Relaxed crystal structures

K2ZnGeTe4 (I-42m), relaxed in r2SCAN:
{"group": "I-42m", "cell": {"a": 8.625, "c": 7.005}, "sites": [["K", "4c", 0, 0.5, 0], ["Zn", "2a", 0, 0, 0], ["Ge", "2b", 0, 0, 0.5], ["Te", "8i", 0.1639, 0.1639, 0.2595]]}

Ag2CdGeTe2Se2 (C2), relaxed in r2SCAN:
{"group": "C2", "cell": {"a": 13.773, "b": 6.126, "c": 6.11, "beta": 115.27}, "sites": [["Ag", "4c", 0.2481, 0, 0.2801], ["Cd", "2a", 0, 0.5172, 0], ["Ge", "2b", 0, 0.0407, 0.5], ["Te", "4c", 0.1288, 0.7885, 0.8491], ["Se", "4c", 0.1146, 0.2514, 0.3762]]}

Cd2GeS4 (I-42m), relaxed in r2SCAN:
{"group": "I-42m", "cell": {"a": 5.987, "c": 9.92}, "sites": [["Cd", "4d", 0, 0.5, 0.25], ["Ge", "2a", 0, 0, 0], ["S", "8i", 0.2293, 0.2293, 0.1088]]}

Ag2CdGeTe2Se2 (C2), relaxed in r2SCAN:
{"group": "C2", "cell": {"a": 8.897, "b": 11.937, "c": 6.313, "beta": 135.62}, "sites": [["Ag", "2a", 0, 0, 0], ["Ag", "2b", 0, 0.7256, 0.5], ["Cd", "2a", 0, 0.4916, 0], ["Ge", "2b", 0, 0.228, 0.5], ["Se", "4c", 0.2731, 0.6156, 0.0479], ["Te", "4c", 0.7542, 0.3531, 0.4865]]}

Cd2GeS4 (I-4), relaxed in r2SCAN:
{"group": "I-4", "cell": {"a": 5.494, "c": 11.099}, "sites": [["Ge", "2a", 0, 0, 0], ["Cd", "2b", 0, 0, 0.5], ["Cd", "2c", 0, 0.5, 0.25], ["S", "8g", 0.2469, 0.2011, 0.1249]]}

K2CdGeTe4 (I-42m), relaxed in r2SCAN:
{"group": "I-42m", "cell": {"a": 8.649, "c": 7.28}, "sites": [["K", "4c", 0, 0.5, 0], ["Cd", "2a", 0, 0, 0], ["Ge", "2b", 0, 0, 0.5], ["Te", "8i", 0.1679, 0.1679, 0.2767]]}
